Relaxed structures: La2AsSe

One point defect at a time was put into La2AsSe: Se vacancy; La vacancy. The perfect cell has 32 atoms. Its lattice was held, and the atoms relaxed.

La2AsSe (I41/amd), relaxed in PBEsol:
{"group": "I4_1/amd", "origin": 2, "cell": {"a": 6.06, "c": 12.149}, "sites": [["As", "4a", 0, 0.25, 0.875], ["La", "8e", 0, 0.25, 0.1218], ["Se", "4b", 0, 0.25, 0.375]]}

A neutral Se vacancy in La2AsSe (I41/amd), 32-atom cell, relaxed in r2SCAN:
{"group": "I-42m", "cell": {"a": 8.693, "c": 24.652}, "sites": [["As", "4c", 0, 0.5, 0], ["As", "4e", 0, 0, 0.2491], ["As", "8i", 0.2494, 0.2494, 0.1249], ["La", "4e", 0, 0, 0.1275], ["La", "4e", 0, 0, 0.373], ["La", "8h", 0, 0.5, 0.1225], ["La", "8i", 0.2485, 0.2485, 0.5019], ["La", "8i", 0.2499, 0.2499, 0.748], ["Se", "2b", 0, 0, 0.5], ["Se", "4d", 0, 0.5, 0.25], ["Se", "8i", 0.2496, 0.2496, 0.875]]}

A neutral Se vacancy in La2AsSe (I41/amd), 32-atom cell, relaxed in PBEsol:
{"group": "I-42m", "cell": {"a": 8.571, "c": 24.297}, "sites": [["As", "4c", 0, 0.5, 0], ["As", "4e", 0, 0, 0.2489], ["As", "8i", 0.2493, 0.2493, 0.1248], ["La", "4e", 0, 0, 0.1272], ["La", "4e", 0, 0, 0.3733], ["La", "8h", 0, 0.5, 0.1231], ["La", "8i", 0.2481, 0.2481, 0.5015], ["La", "8i", 0.25, 0.25, 0.7486], ["Se", "2b", 0, 0, 0.5], ["Se", "4d", 0, 0.5, 0.25], ["Se", "8i", 0.2495, 0.2495, 0.8751]]}

A neutral La vacancy in La2AsSe (I41/amd), 32-atom cell, relaxed in r2SCAN:
31
Lattice="6.1471 6.1471 0 -6.1471 6.1471 0 0 6.1471 12.3259" pbc="T T T"
La -3.041 6.147 0.01
La 3.041 6.147 0.01
Se 0 6.147 0.081
La -3.074 9.221 3.027
La 3.074 9.221 3.027
Se 0 3.076 3.08
As -3.071 6.147 3.078
As 3.071 6.147 3.078
Se 0 9.218 3.08
La 0 12.294 3.104
La 0 6.147 3.151
La -3.032 12.294 6.15
As 0 12.294 6.075
La 3.032 12.294 6.15
As 0 6.147 6.156
Se -3.074 9.221 6.172
Se 3.074 9.221 6.172
La 0 9.265 6.268
La 0 15.323 6.268
La 0 6.147 9.189
Se -3.097 12.294 9.248
Se 3.097 12.294 9.248
La -3.074 9.221 9.297
As 0 9.16 9.252
La 3.074 9.221 9.297
As 0 15.429 9.252
La 0 9.252 12.228
La 0 15.337 12.228
Se 0 6.147 12.319
As -3.074 9.221 12.321
As 3.074 9.221 12.321

A neutral La vacancy in La2AsSe (I41/amd), 32-atom cell, relaxed in PBEsol:
31
Lattice="6.0604 6.0604 0 -6.0604 6.0604 0 0 6.0604 12.1487" pbc="T T T"
La -3.001 6.06 0
La 3.001 6.06 0
Se 0 6.06 0.056
Se 0 3.032 3.037
As -3.028 6.06 3.034
As 3.028 6.06 3.034
La -3.03 9.091 2.999
Se 0 9.089 3.037
La 3.03 9.091 2.999
La 0 6.06 3.09
La 0 12.121 3.052
As 0 12.121 6.006
As 0 6.06 6.068
Se -3.03 9.091 6.082
Se 3.03 9.091 6.082
La -2.995 12.121 6.073
La 2.995 12.121 6.073
La 0 9.126 6.156
La 0 15.115 6.156
La 0 6.06 9.069
As 0 9.044 9.119
Se -3.038 12.121 9.116
Se 3.038 12.121 9.116
As 0 15.198 9.119
La -3.03 9.091 9.151
La 3.03 9.091 9.151
Se 0 6.06 12.142
As -3.03 9.091 12.146
La 0 9.117 12.073
As 3.03 9.091 12.146
La 0 15.125 12.073
